Relaxed structures from a DFT study of the O vacancy at the inversion domain boundary of the type IDB* on (10-10) in ZnO (P63mc)

They can include metastable forms and reference structures, such as a clean host or a free molecule. Learned potentials proposed many of the starting structures, and made any amorphous part.

A guest at one site (O143Zn144), relaxed in r2SCAN:
287
Lattice="9.7068 0 0 0 10.4233 0 0 0 33.7427" pbc="T T T"
O 3.238 3.22 0.887
O 6.471 3.219 0.895
O 9.705 3.22 0.887
Zn -0.001 5.2 0.89
Zn 3.237 5.2 0.89
Zn 6.471 5.2 0.896
O 0 8.433 0.892
O 3.235 8.433 0.892
O 6.471 8.435 0.9
Zn 3.237 10.411 0.904
Zn 6.471 10.415 0.925
Zn 9.705 10.411 0.904
O 1.618 0.616 1.843
Zn 1.618 2.596 1.818
Zn 4.852 2.59 1.825
Zn 8.09 2.59 1.825
O 1.618 5.826 1.823
O 4.852 5.83 1.826
O 8.091 5.83 1.826
Zn 1.618 7.804 1.827
Zn 4.851 7.81 1.834
Zn 8.092 7.81 1.834
O 4.846 0.611 1.861
O 8.097 0.611 1.861
O 1.618 3.23 3.686
O 4.848 3.227 3.693
O 8.095 3.227 3.693
Zn 1.618 5.213 3.697
Zn 4.847 5.21 3.697
Zn 8.096 5.21 3.697
O 1.618 8.432 3.695
O 4.848 8.436 3.705
O 8.095 8.436 3.705
Zn 1.618 10.409 3.71
Zn 4.832 10.416 3.746
Zn 8.111 10.416 3.746
O 6.471 0.624 4.634
Zn 0.004 2.581 4.603
Zn 3.232 2.581 4.603
Zn 6.471 2.596 4.609
O 0.003 5.839 4.635
O 3.233 5.839 4.635
O 6.471 5.827 4.619
Zn 0.005 7.821 4.645
Zn 3.232 7.821 4.645
Zn 6.471 7.803 4.621
O 0.026 0.608 4.694
O 3.21 0.608 4.694
O 0.026 3.196 6.488
O 3.21 3.196 6.488
O 6.472 3.227 6.485
Zn 0.009 5.177 6.501
Zn 3.227 5.177 6.501
Zn 6.472 5.215 6.5
O 6.472 8.44 6.492
O 0.026 8.502 6.506
O 3.21 8.502 6.506
Zn 6.472 10.42 6.508
Zn 0.206 0.069 6.62
Zn 3.03 0.069 6.62
Zn 1.618 2.431 7.322
O 4.797 0.573 7.377
O 8.146 0.573 7.377
Zn 4.851 2.604 7.374
Zn 8.092 2.604 7.374
O 1.618 5.803 7.401
O 4.842 5.822 7.388
O 8.101 5.822 7.388
Zn 1.618 7.809 7.397
Zn 4.835 7.864 7.385
Zn 8.108 7.864 7.385
Zn 1.618 0.569 9.132
Zn 4.849 0.615 9.349
Zn 8.094 0.616 9.35
O 1.618 2.598 9.287
O 4.859 2.643 9.34
O 8.084 2.643 9.34
Zn 1.618 5.821 9.369
Zn 4.849 5.839 9.357
Zn 8.094 5.839 9.357
O 1.618 7.843 9.364
O 4.849 7.867 9.355
O 8.094 7.867 9.355
O 0.05 0.031 10.201
O 3.187 0.031 10.201
Zn 0.015 3.228 10.224
Zn 3.222 3.227 10.224
Zn 6.472 3.258 10.25
O 6.472 0.021 10.254
O 0 5.21 10.265
O 3.237 5.21 10.265
O 6.472 5.239 10.264
Zn 0.006 8.472 10.258
Zn 3.23 8.472 10.258
Zn 6.472 8.46 10.259
Zn 0.021 0.653 12.088
Zn 3.216 0.653 12.088
Zn 6.471 0.661 12.128
O 0.006 2.628 12.11
O 3.23 2.628 12.11
O 6.471 2.634 12.126
Zn 0 5.864 12.132
Zn 3.236 5.864 12.132
Zn 6.471 5.868 12.139
O 0 7.842 12.13
O 3.236 7.842 12.13
O 6.471 7.845 12.136
O 1.618 0.022 13.048
O 4.838 0.031 13.033
O 8.105 0.031 13.033
Zn 4.846 3.255 13.048
Zn 8.097 3.255 13.048
Zn 1.618 3.257 13.052
O 1.618 5.237 13.062
O 4.852 5.235 13.063
O 8.091 5.235 13.063
Zn 1.618 8.466 13.063
Zn 4.851 8.473 13.061
Zn 8.092 8.473 13.061
Zn 1.618 0.654 14.918
Zn 4.848 0.654 14.911
Zn 8.095 0.654 14.911
O 1.618 2.633 14.923
O 4.851 2.632 14.921
O 8.091 2.632 14.921
Zn 1.618 5.864 14.932
Zn 4.853 5.866 14.931
Zn 8.089 5.866 14.931
O 1.618 7.844 14.933
O 4.853 7.847 14.93
O 8.09 7.847 14.93
O 6.471 0.032 15.847
O 0 0.029 15.858
O 3.235 0.029 15.858
Zn 0 3.259 15.86
Zn 3.236 3.259 15.86
Zn 6.471 3.258 15.854
O 0 5.239 15.867
O 3.236 5.239 15.867
O 6.471 5.239 15.865
Zn 0 8.473 15.866
Zn 3.235 8.473 15.867
Zn 6.471 8.474 15.863
Zn 0 0.656 17.729
Zn 3.236 0.656 17.729
Zn 6.471 0.656 17.721
O 0 2.636 17.731
O 3.235 2.636 17.731
O 6.471 2.635 17.727
Zn 0 5.867 17.736
Zn 3.236 5.867 17.737
Zn 6.471 5.868 17.734
O 0 7.848 17.736
O 3.235 7.848 17.736
O 6.471 7.848 17.732
O 1.618 0.032 18.668
O 4.855 0.032 18.665
O 8.087 0.032 18.665
Zn 1.618 3.263 18.667
Zn 4.854 3.263 18.665
Zn 8.088 3.263 18.665
O 1.618 5.242 18.673
O 4.854 5.242 18.672
O 8.088 5.242 18.672
Zn 1.618 8.476 18.67
Zn 4.854 8.476 18.669
Zn 8.088 8.476 18.669
Zn 1.617 0.658 20.54
Zn 4.854 0.658 20.538
Zn 8.088 0.658 20.538
O 1.617 2.638 20.538
O 4.853 2.638 20.537
O 8.088 2.638 20.537
Zn 1.617 5.87 20.544
Zn 4.853 5.87 20.543
Zn 8.088 5.87 20.543
O 1.617 7.85 20.541
O 4.853 7.85 20.54
O 8.088 7.85 20.54
O 3.236 0.035 21.475
O 6.471 0.035 21.476
O 9.706 0.035 21.475
Zn -0.001 3.269 21.467
Zn 3.236 3.269 21.468
Zn 6.471 3.269 21.467
O -0.001 5.246 21.478
O 3.236 5.246 21.478
O 6.471 5.246 21.478
Zn -0.001 8.482 21.47
Zn 3.236 8.482 21.47
Zn 6.471 8.481 21.47
O -0.001 2.635 23.341
O 3.235 2.635 23.341
O 6.471 2.635 23.34
O 0 7.847 23.342
O 3.235 7.847 23.342
O 6.471 7.847 23.342
Zn -0.001 0.653 23.356
Zn 3.235 0.653 23.356
Zn 6.471 0.653 23.356
Zn 0 5.865 23.357
Zn 3.235 5.865 23.357
Zn 6.471 5.865 23.357
O 1.617 0.053 24.273
O 4.853 0.053 24.273
O 8.088 0.053 24.273
Zn 1.617 3.234 24.257
Zn 4.853 3.234 24.256
Zn 8.089 3.234 24.257
O 1.617 5.264 24.272
O 4.853 5.264 24.272
O 8.089 5.264 24.272
Zn 1.617 8.446 24.259
Zn 4.853 8.446 24.258
Zn 8.089 8.446 24.259
Zn 1.617 0.013 26.244
Zn 4.853 0.013 26.244
Zn 8.089 0.013 26.244
O 1.617 3.194 26.227
O 4.853 3.194 26.227
O 8.089 3.194 26.227
Zn 1.617 5.224 26.242
Zn 4.853 5.224 26.242
Zn 8.089 5.224 26.242
O 1.617 8.407 26.229
O 4.853 8.407 26.228
O 8.089 8.407 26.228
Zn -0.001 2.593 27.142
Zn 3.235 2.593 27.142
Zn 6.471 2.593 27.142
Zn -0.001 7.806 27.144
Zn 3.235 7.806 27.144
Zn 6.471 7.806 27.144
O -0.001 0.611 27.162
O 3.235 0.611 27.161
O 6.471 0.611 27.161
O -0.001 5.823 27.158
O 3.235 5.823 27.158
O 6.471 5.823 27.157
O 3.236 3.212 29.022
O 6.471 3.213 29.021
O 9.706 3.212 29.022
Zn 3.236 5.189 29.03
Zn 6.471 5.189 29.03
Zn 9.706 5.189 29.03
O 3.236 8.425 29.024
O 6.471 8.425 29.023
O 9.706 8.425 29.024
Zn 3.236 10.401 29.035
Zn 6.471 10.401 29.035
Zn 9.705 10.401 29.036
O 1.617 0.608 29.965
O 4.854 0.608 29.969
O 8.088 0.608 29.969
Zn 1.617 2.588 29.955
Zn 4.854 2.588 29.957
Zn 8.088 2.588 29.957
O 1.617 5.821 29.958
O 4.854 5.821 29.96
O 8.088 5.821 29.96
Zn 1.617 7.801 29.958
Zn 4.854 7.801 29.96
Zn 8.088 7.801 29.96
O 1.618 3.216 31.826
O 4.855 3.216 31.828
O 8.087 3.216 31.828
Zn 1.618 5.196 31.829
Zn 4.855 5.196 31.831
Zn 8.087 5.196 31.831
O 1.618 8.428 31.829
O 4.855 8.429 31.831
O 8.087 8.429 31.831
Zn 1.618 10.407 31.837
Zn 4.857 10.408 31.842
Zn 8.085 10.408 31.842
O -0.001 0.611 32.775
O 3.236 0.611 32.775
O 6.471 0.609 32.789
Zn -0.001 2.591 32.761
Zn 3.236 2.591 32.761
Zn 6.471 2.59 32.767
O 0 5.824 32.763
O 3.236 5.824 32.763
O 6.471 5.825 32.768
Zn -0.001 7.804 32.766
Zn 3.236 7.804 32.766
Zn 6.471 7.806 32.774

A guest at one site (O143Zn144), relaxed in r2SCAN:
287
Lattice="9.7068 0 0 0 10.4233 0 0 0 33.7427" pbc="T T T"
O 0 3.205 0.905
O 3.221 3.2 0.919
O 6.485 3.2 0.919
Zn 0 5.183 0.898
Zn 3.229 5.181 0.902
Zn 6.477 5.181 0.902
O 0 8.414 0.888
O 3.232 8.415 0.894
O 6.474 8.415 0.894
Zn 0 10.394 0.89
Zn 3.231 10.397 0.896
Zn 6.475 10.397 0.896
O 1.613 0.597 1.831
O 4.853 0.6 1.821
O 8.093 0.597 1.831
Zn 4.853 2.577 1.836
O 1.613 5.809 1.844
O 4.853 5.806 1.828
O 8.093 5.809 1.844
Zn 1.615 7.791 1.829
Zn 4.853 7.785 1.819
Zn 8.092 7.791 1.829
Zn 1.6 2.575 1.867
Zn 8.107 2.575 1.867
O 1.578 3.194 3.747
O 4.853 3.204 3.71
O 8.128 3.194 3.747
Zn 1.615 5.175 3.71
Zn 4.853 5.187 3.7
Zn 8.092 5.175 3.71
O 1.599 8.417 3.7
O 4.853 8.412 3.689
O 8.107 8.417 3.7
Zn 1.597 10.404 3.704
Zn 4.853 10.392 3.69
Zn 8.109 10.404 3.704
O 3.234 0.593 4.611
O 6.473 0.593 4.611
O 0 0.66 4.635
Zn 3.229 2.566 4.627
Zn 6.478 2.566 4.627
O 3.234 5.814 4.627
O 6.473 5.814 4.627
Zn 0 7.726 4.627
Zn 3.23 7.791 4.611
Zn 6.476 7.791 4.611
O 0 5.75 4.688
Zn 0 2.642 4.822
O 3.187 3.198 6.501
O 6.519 3.198 6.501
Zn 0 4.916 6.515
Zn 3.23 5.179 6.502
Zn 6.476 5.179 6.502
O 0 8.419 6.474
O 3.219 8.429 6.484
O 6.487 8.429 6.484
Zn 0 10.375 6.482
Zn 3.218 10.418 6.497
Zn 6.488 10.418 6.497
Zn 1.426 2.687 7.276
Zn 8.28 2.687 7.276
O 4.853 0.582 7.386
O 1.594 0.661 7.355
O 8.112 0.661 7.355
Zn 4.853 2.613 7.368
O 1.57 5.738 7.383
O 8.136 5.738 7.383
O 4.853 5.803 7.392
Zn 1.604 7.768 7.361
Zn 4.853 7.84 7.376
Zn 8.102 7.768 7.361
Zn 1.615 0.685 9.322
Zn 8.091 0.685 9.322
O 1.594 2.711 9.266
O 4.853 2.66 9.336
O 8.113 2.711 9.266
O 1.614 7.855 9.328
O 4.853 7.885 9.344
O 8.092 7.855 9.328
Zn 4.853 0.633 9.355
Zn 1.609 5.828 9.357
Zn 8.097 5.828 9.357
Zn 4.853 5.858 9.364
O 3.216 0.047 10.245
O 6.49 0.047 10.245
O 0 0.054 10.236
Zn 0 3.275 10.249
Zn 3.22 3.269 10.209
Zn 6.486 3.269 10.209
Zn 0 8.491 10.23
Zn 3.222 8.485 10.238
Zn 6.484 8.485 10.238
O 3.235 5.249 10.264
O 6.472 5.249 10.264
O 0 5.251 10.288
Zn 0 0.668 12.118
Zn 3.231 0.679 12.121
Zn 6.476 0.679 12.121
O 0 2.646 12.117
O 3.227 2.656 12.098
O 6.479 2.656 12.098
Zn 0 5.902 12.147
Zn 3.234 5.889 12.133
Zn 6.473 5.889 12.133
O 0 7.878 12.117
O 3.233 7.867 12.119
O 6.473 7.867 12.119
O 4.853 0.05 13.046
Zn 4.853 3.274 13.03
Zn 4.853 8.491 13.05
O 1.617 0.048 13.056
O 8.09 0.048 13.056
Zn 1.618 3.279 13.05
Zn 8.088 3.279 13.05
O 1.618 5.259 13.066
O 4.853 5.255 13.058
O 8.088 5.259 13.066
Zn 1.618 8.491 13.056
Zn 8.088 8.491 13.056
Zn 1.617 0.673 14.927
Zn 4.853 0.673 14.92
Zn 8.089 0.673 14.927
O 1.618 2.652 14.922
O 4.853 2.652 14.908
O 8.088 2.652 14.922
Zn 1.619 5.884 14.936
Zn 4.853 5.883 14.927
Zn 8.088 5.884 14.936
O 1.617 7.863 14.927
O 4.853 7.863 14.922
O 8.089 7.863 14.927
O 0 0.045 15.864
O 3.237 0.045 15.86
O 6.469 0.045 15.86
Zn 0 3.276 15.86
Zn 3.239 3.275 15.856
Zn 6.467 3.275 15.856
O 0 5.256 15.869
O 3.238 5.255 15.867
O 6.469 5.255 15.867
Zn 0 8.488 15.864
Zn 3.237 8.488 15.862
Zn 6.47 8.488 15.862
Zn 0 0.669 17.735
Zn 3.236 0.668 17.732
Zn 6.47 0.668 17.732
O 0 2.648 17.731
O 3.237 2.648 17.727
O 6.47 2.648 17.727
Zn 0 5.88 17.739
Zn 3.236 5.88 17.737
Zn 6.47 5.88 17.737
O 0 7.86 17.734
O 3.236 7.86 17.732
O 6.471 7.86 17.732
O 1.619 0.042 18.67
O 4.853 0.042 18.67
O 8.088 0.042 18.67
Zn 1.619 3.273 18.667
Zn 4.853 3.273 18.667
Zn 8.087 3.273 18.667
O 1.618 5.253 18.674
O 4.853 5.253 18.674
O 8.088 5.253 18.674
Zn 1.618 8.486 18.669
Zn 4.853 8.486 18.669
Zn 8.088 8.486 18.669
Zn 1.618 0.665 20.543
Zn 4.853 0.665 20.543
Zn 8.088 0.665 20.543
O 1.618 2.645 20.538
O 4.853 2.645 20.538
O 8.088 2.645 20.538
Zn 1.618 5.876 20.546
Zn 4.853 5.876 20.546
Zn 8.089 5.876 20.546
O 1.618 7.857 20.539
O 4.853 7.857 20.539
O 8.089 7.857 20.539
O 0 0.04 21.478
O 3.235 0.04 21.478
O 6.471 0.04 21.478
Zn 0 3.274 21.47
Zn 3.235 3.274 21.47
Zn 6.471 3.274 21.47
O 0 5.251 21.48
O 3.235 5.251 21.481
O 6.471 5.251 21.481
Zn 0 8.486 21.47
Zn 3.235 8.486 21.47
Zn 6.471 8.486 21.47
O 0 2.638 23.343
O 3.235 2.638 23.343
O 6.471 2.638 23.343
O 0 7.849 23.342
O 3.235 7.849 23.342
O 6.471 7.849 23.342
Zn 0 0.655 23.359
Zn 3.235 0.655 23.359
Zn 6.471 0.655 23.359
Zn 0 5.866 23.361
Zn 3.235 5.866 23.361
Zn 6.471 5.866 23.361
O 1.618 0.053 24.274
O 4.853 0.053 24.274
O 8.089 0.053 24.274
Zn 1.618 3.234 24.261
Zn 4.853 3.234 24.261
Zn 8.089 3.234 24.261
O 1.618 5.264 24.277
O 4.853 5.264 24.277
O 8.089 5.264 24.277
Zn 1.618 8.446 24.259
Zn 4.853 8.446 24.259
Zn 8.089 8.446 24.259
Zn 1.618 0.011 26.245
Zn 4.853 0.011 26.244
Zn 8.088 0.011 26.245
O 1.618 3.191 26.232
O 4.853 3.191 26.232
O 8.088 3.191 26.232
Zn 1.618 5.221 26.247
Zn 4.853 5.221 26.247
Zn 8.088 5.221 26.247
O 1.618 8.403 26.229
O 4.853 8.403 26.228
O 8.088 8.403 26.229
Zn 0 2.59 27.147
Zn 3.236 2.59 27.149
Zn 6.47 2.59 27.149
Zn 0 7.801 27.143
Zn 3.236 7.801 27.144
Zn 6.471 7.801 27.144
O 0 0.608 27.16
O 3.236 0.608 27.162
O 6.471 0.608 27.162
O 0 5.819 27.163
O 3.236 5.819 27.164
O 6.471 5.819 27.164
O 0 3.205 29.028
O 3.237 3.205 29.031
O 6.469 3.205 29.031
Zn 0 5.182 29.034
Zn 3.236 5.182 29.036
Zn 6.47 5.182 29.036
O 0 8.417 29.023
O 3.237 8.418 29.024
O 6.47 8.418 29.024
Zn 0 10.394 29.032
Zn 3.237 10.395 29.034
Zn 6.47 10.395 29.034
O 1.618 0.601 29.962
O 4.853 0.601 29.966
O 8.089 0.601 29.962
Zn 1.618 2.581 29.965
Zn 4.853 2.582 29.973
Zn 8.088 2.581 29.965
O 1.618 5.812 29.965
O 4.853 5.811 29.97
O 8.089 5.812 29.965
Zn 1.618 7.792 29.957
Zn 4.853 7.792 29.961
Zn 8.089 7.792 29.957
O 1.618 3.204 31.838
O 4.853 3.203 31.849
O 8.088 3.204 31.838
Zn 1.617 5.183 31.835
Zn 4.853 5.183 31.841
Zn 8.089 5.183 31.835
O 1.618 8.417 31.828
O 4.853 8.416 31.833
O 8.088 8.417 31.828
Zn 1.618 10.397 31.832
Zn 4.853 10.397 31.837
Zn 8.088 10.397 31.832
O 0 0.6 32.766
O 3.234 0.6 32.77
O 6.473 0.6 32.77
Zn 0 2.579 32.777
Zn 3.231 2.58 32.785
Zn 6.476 2.58 32.785
O 0 5.81 32.772
O 3.233 5.809 32.775
O 6.473 5.809 32.775
Zn 0 7.79 32.762
Zn 3.234 7.789 32.766
Zn 6.472 7.789 32.766

A guest at one site (O143Zn144), relaxed in r2SCAN:
287
Lattice="9.7068 0 0 0 10.4233 0 0 0 33.7427" pbc="T T T"
O 0 3.222 0.886
O 3.226 3.217 0.899
O 6.48 3.217 0.899
Zn 0 5.204 0.894
Zn 3.228 5.2 0.895
Zn 6.478 5.2 0.895
O 0 8.422 0.891
O 3.229 8.428 0.898
O 6.477 8.428 0.898
Zn 0 10.398 0.904
Zn 3.216 10.408 0.935
Zn 6.491 10.408 0.935
O 4.853 0.616 1.829
Zn 1.609 2.58 1.822
Zn 4.853 2.591 1.818
Zn 8.097 2.58 1.822
O 1.615 5.827 1.837
O 4.853 5.822 1.817
O 8.091 5.827 1.837
Zn 1.614 7.812 1.844
Zn 4.853 7.8 1.819
Zn 8.092 7.812 1.844
O 1.594 0.601 1.884
O 8.112 0.601 1.884
O 1.573 3.167 3.708
O 4.853 3.219 3.689
O 8.132 3.167 3.708
Zn 1.604 5.148 3.694
Zn 8.102 5.148 3.693
Zn 4.853 5.205 3.69
O 4.853 8.428 3.689
O 1.596 8.491 3.698
O 8.11 8.491 3.698
Zn 4.853 10.407 3.696
Zn 1.445 0.056 3.794
Zn 8.261 0.055 3.794
O 3.192 0.598 4.591
O 6.514 0.598 4.591
Zn 0 2.332 4.599
Zn 3.232 2.575 4.6
Zn 6.474 2.575 4.6
O 0 5.821 4.605
O 3.22 5.829 4.598
O 6.486 5.829 4.598
Zn 0 7.774 4.602
Zn 3.217 7.812 4.594
Zn 6.489 7.812 4.594
Zn -0.001 0.064 6.248
O 0 3.18 6.409
O 0 8.498 6.442
O 3.235 3.229 6.464
O 6.471 3.229 6.464
Zn 0 5.161 6.464
Zn 3.228 5.213 6.479
Zn 6.478 5.213 6.479
O 3.233 8.43 6.473
O 6.473 8.43 6.473
Zn 3.229 10.408 6.475
Zn 6.477 10.408 6.475
O 1.572 0.586 7.326
O 8.134 0.585 7.326
O 4.853 0.597 7.371
Zn 1.614 2.616 7.355
Zn 4.853 2.631 7.373
Zn 8.092 2.616 7.355
O 1.601 5.814 7.376
O 4.853 5.799 7.387
O 8.105 5.814 7.376
Zn 4.853 7.828 7.375
Zn 1.595 7.854 7.367
Zn 8.111 7.854 7.367
Zn 1.6 0.609 9.305
Zn 4.853 0.628 9.345
Zn 8.107 0.609 9.305
O 1.615 2.643 9.321
O 8.092 2.643 9.321
O 4.853 2.656 9.339
Zn 1.614 5.843 9.345
Zn 8.092 5.843 9.345
O 1.614 7.87 9.336
O 4.853 7.865 9.345
O 8.093 7.87 9.336
Zn 4.853 5.835 9.357
O 3.222 0.031 10.238
O 6.484 0.031 10.238
Zn 0 3.25 10.24
Zn 3.227 3.253 10.241
Zn 6.479 3.253 10.241
Zn 3.233 8.471 10.247
Zn 6.474 8.471 10.247
O 0 0.025 10.256
O 0 5.233 10.261
O 3.229 5.236 10.26
O 6.477 5.236 10.26
Zn 0 8.468 10.257
Zn 0 0.663 12.126
Zn 3.23 0.661 12.117
Zn 6.476 0.661 12.117
O 0 2.639 12.121
O 3.233 2.637 12.121
O 6.473 2.637 12.121
Zn 0 5.87 12.133
Zn 3.234 5.874 12.132
Zn 6.473 5.874 12.132
O 0 7.846 12.131
O 3.234 7.851 12.126
O 6.473 7.851 12.126
O 4.853 0.034 13.046
O 1.618 0.032 13.058
O 8.089 0.032 13.058
Zn 1.617 3.262 13.058
Zn 4.853 3.261 13.052
Zn 8.089 3.262 13.058
O 1.618 5.242 13.064
O 4.853 5.243 13.06
O 8.089 5.242 13.064
Zn 1.618 8.475 13.062
Zn 4.853 8.476 13.057
Zn 8.089 8.475 13.062
Zn 1.618 0.659 14.929
Zn 4.853 0.658 14.921
Zn 8.089 0.659 14.929
O 1.618 2.638 14.929
O 4.853 2.638 14.925
O 8.089 2.638 14.929
Zn 1.618 5.87 14.934
Zn 4.853 5.87 14.93
Zn 8.089 5.87 14.934
O 1.618 7.85 14.933
O 8.089 7.85 14.933
O 4.853 7.85 14.928
O 0 0.033 15.866
O 3.238 0.033 15.864
O 6.469 0.033 15.864
Zn 0 3.264 15.866
Zn 3.237 3.264 15.864
Zn 6.47 3.264 15.864
O 0 5.244 15.87
O 3.237 5.244 15.868
O 6.47 5.244 15.868
Zn 0 8.476 15.868
Zn 3.237 8.477 15.867
Zn 6.47 8.477 15.867
Zn 0 0.659 17.737
Zn 3.237 0.659 17.735
Zn 6.471 0.659 17.735
O 0 2.639 17.737
O 3.236 2.639 17.735
O 6.471 2.639 17.735
Zn 0 5.871 17.74
Zn 3.236 5.871 17.738
Zn 6.471 5.871 17.738
O 0 7.851 17.738
O 3.236 7.851 17.737
O 6.471 7.851 17.737
O 1.619 0.034 18.674
O 4.854 0.034 18.674
O 8.088 0.034 18.674
Zn 1.619 3.266 18.672
Zn 4.854 3.266 18.672
Zn 8.089 3.266 18.672
O 1.618 5.245 18.676
O 4.854 5.245 18.676
O 8.089 5.245 18.676
Zn 1.618 8.478 18.673
Zn 4.854 8.478 18.673
Zn 8.089 8.478 18.673
Zn 1.618 0.66 20.546
Zn 4.854 0.66 20.546
Zn 8.089 0.66 20.546
O 1.618 2.64 20.543
O 4.854 2.64 20.542
O 8.089 2.64 20.543
Zn 1.618 5.872 20.547
Zn 4.854 5.872 20.547
Zn 8.089 5.872 20.547
O 1.618 7.852 20.544
O 4.854 7.852 20.544
O 8.089 7.852 20.544
O 0 0.036 21.483
O 3.236 0.036 21.482
O 6.471 0.036 21.482
Zn 0 3.271 21.473
Zn 3.236 3.271 21.473
Zn 6.471 3.271 21.473
O 0 5.247 21.482
O 3.236 5.247 21.482
O 6.471 5.247 21.482
Zn 0 8.483 21.474
Zn 3.236 8.483 21.474
Zn 6.471 8.483 21.474
O 0 2.636 23.346
O 3.236 2.636 23.345
O 6.471 2.636 23.345
O 0 7.849 23.347
O 3.236 7.848 23.347
O 6.471 7.848 23.347
Zn 0 0.654 23.363
Zn 3.236 0.654 23.363
Zn 6.471 0.654 23.363
Zn 0 5.866 23.362
Zn 3.236 5.866 23.362
Zn 6.471 5.866 23.362
O 1.618 0.054 24.28
O 4.854 0.054 24.28
O 8.089 0.054 24.28
Zn 1.618 3.234 24.262
Zn 4.854 3.234 24.261
Zn 8.089 3.234 24.262
O 1.618 5.264 24.277
O 4.854 5.264 24.276
O 8.089 5.264 24.277
Zn 1.618 8.447 24.263
Zn 4.854 8.447 24.263
Zn 8.089 8.447 24.263
O 1.619 3.194 26.232
O 4.853 3.194 26.231
O 8.088 3.194 26.232
Zn 1.619 5.224 26.246
Zn 4.853 5.224 26.246
Zn 8.088 5.224 26.246
O 1.619 8.406 26.233
O 4.853 8.406 26.233
O 8.088 8.406 26.233
Zn 1.619 0.013 26.251
Zn 4.853 0.012 26.25
Zn 8.088 0.013 26.251
Zn 0 2.593 27.146
Zn 3.236 2.593 27.148
Zn 6.47 2.593 27.148
Zn 0 7.805 27.147
Zn 3.236 7.805 27.149
Zn 6.471 7.805 27.149
O 0 0.611 27.166
O 3.237 0.61 27.17
O 6.47 0.61 27.17
O 0 5.823 27.161
O 3.236 5.823 27.163
O 6.471 5.823 27.163
O 0 3.211 29.026
O 3.238 3.211 29.028
O 6.469 3.211 29.028
Zn 0 5.188 29.033
Zn 3.237 5.188 29.035
Zn 6.469 5.188 29.035
O 0 8.424 29.026
O 3.237 8.424 29.028
O 6.469 8.424 29.028
Zn 0 10.4 29.04
Zn 3.239 10.4 29.044
Zn 6.468 10.4 29.044
O 1.618 0.607 29.971
O 4.853 0.606 29.985
O 8.089 0.607 29.972
Zn 1.618 2.587 29.959
Zn 4.853 2.586 29.967
Zn 8.088 2.587 29.959
O 1.618 5.819 29.961
O 4.853 5.819 29.967
O 8.089 5.819 29.961
Zn 1.618 7.8 29.96
Zn 4.853 7.801 29.968
Zn 8.089 7.8 29.96
O 1.619 3.213 31.83
O 4.853 3.212 31.839
O 8.087 3.213 31.83
Zn 1.618 5.193 31.831
Zn 4.853 5.193 31.838
Zn 8.088 5.193 31.831
O 1.617 8.426 31.831
O 4.853 8.428 31.838
O 8.089 8.426 31.831
Zn 1.619 10.405 31.843
Zn 8.087 10.405 31.843
Zn 4.853 10.408 31.863
O 0 0.609 32.781
O 3.228 0.606 32.797
O 6.478 0.606 32.797
Zn 0 2.589 32.762
Zn 3.233 2.585 32.771
Zn 6.473 2.585 32.771
O 0 5.819 32.765
O 3.233 5.822 32.767
O 6.473 5.822 32.767
Zn 0 7.798 32.765
Zn 3.233 7.803 32.772
Zn 6.473 7.803 32.772
